Relaxed structures: Ti5SbP2

The amount of Cl in Ti5SbP2 was varied, by putting it in place of one P atom in cells of 32 and 16 atoms. In each cell the atoms and the lattice relaxed.

Ti5SbP2 (I4/mcm), relaxed in PBEsol (VASP):
{"group": "I4/mcm", "cell": {"a": 6.483, "c": 11.719}, "sites": [["P", "8h", 0.1401, 0.3599, 0], ["Sb", "4a", 0, 0, 0.25], ["Ti", "4c", 0, 0, 0], ["Ti", "16l", 0.1577, 0.3423, 0.3613]]}

Cl substituting for P in Ti5SbP2 (I4/mcm), 12.5% Cl, relaxed in r2SCAN (VASP):
{"group": "Cmm2", "cell": {"a": 9.245, "b": 11.756, "c": 9.348}, "sites": [["Cl", "2b", 0, 0.5, 0.9069], ["P", "2a", 0, 0, 0.1082], ["P", "2a", 0, 0, 0.392], ["P", "2b", 0, 0.5, 0.6036], ["P", "4d", 0.1421, 0.5, 0.2502], ["P", "4d", 0.1428, 0, 0.7506], ["Sb", "4c", 0.25, 0.25, 0.4979], ["Sb", "4c", 0.25, 0.25, 0.9985], ["Ti", "4d", 0.2477, 0, 0.0026], ["Ti", "4d", 0.2486, 0, 0.4984], ["Ti", "4e", 0, 0.1386, 0.5943], ["Ti", "4e", 0, 0.1387, 0.9064], ["Ti", "4e", 0, 0.3571, 0.104], ["Ti", "4e", 0, 0.361, 0.4035], ["Ti", "8f", 0.1563, 0.1397, 0.2488], ["Ti", "8f", 0.157, 0.3592, 0.7454]]}

Cl substituting for P in Ti5SbP2 (I4/mcm), 12.5% Cl, relaxed in PBEsol (VASP):
{"group": "Cmm2", "cell": {"a": 9.159, "b": 11.652, "c": 9.241}, "sites": [["Cl", "2b", 0, 0.5, 0.9024], ["P", "2a", 0, 0, 0.1095], ["P", "2a", 0, 0, 0.3903], ["P", "2b", 0, 0.5, 0.603], ["P", "4d", 0.1407, 0.5, 0.2502], ["P", "4d", 0.1407, 0, 0.7504], ["Sb", "4c", 0.25, 0.25, 0.4993], ["Sb", "4c", 0.25, 0.25, 0.9991], ["Ti", "4d", 0.2486, 0, 0.0018], ["Ti", "4d", 0.2488, 0, 0.4988], ["Ti", "4e", 0, 0.1384, 0.5932], ["Ti", "4e", 0, 0.1387, 0.9072], ["Ti", "4e", 0, 0.3588, 0.1], ["Ti", "4e", 0, 0.3607, 0.4038], ["Ti", "8f", 0.1565, 0.3607, 0.7475], ["Ti", "8f", 0.1572, 0.1393, 0.2493]]}

Cl substituting for P in Ti5SbP2 (I4/mcm), 25% Cl, relaxed in r2SCAN (VASP):
{"group": "Fmm2", "cell": {"a": 9.226, "b": 11.705, "c": 9.457}, "sites": [["Cl", "4a", 0, 0, 0.8406], ["P", "4a", 0, 0, 0.1453], ["P", "8d", 0.1442, 0, 0.4985], ["Sb", "8b", 0.25, 0.25, 0.2551], ["Ti", "8c", 0, 0.1383, 0.3469], ["Ti", "8c", 0, 0.1431, 0.6424], ["Ti", "8d", 0.2495, 0, 0.2487], ["Ti", "16e", 0.1572, 0.1425, 0.0077]]}

Cl substituting for P in Ti5SbP2 (I4/mcm), 25% Cl, relaxed in PBEsol (VASP):
{"group": "Fmm2", "cell": {"a": 9.143, "b": 11.596, "c": 9.321}, "sites": [["Cl", "4a", 0, 0, 0.1538], ["P", "4a", 0, 0, 0.8535], ["P", "8d", 0.142, 0, 0.5009], ["Sb", "8b", 0.25, 0.25, 0.2477], ["Ti", "8c", 0, 0.1391, 0.6531], ["Ti", "8c", 0, 0.1414, 0.3526], ["Ti", "8d", 0.2499, 0, 0.2506], ["Ti", "16e", 0.1565, 0.1406, 0.9957]]}
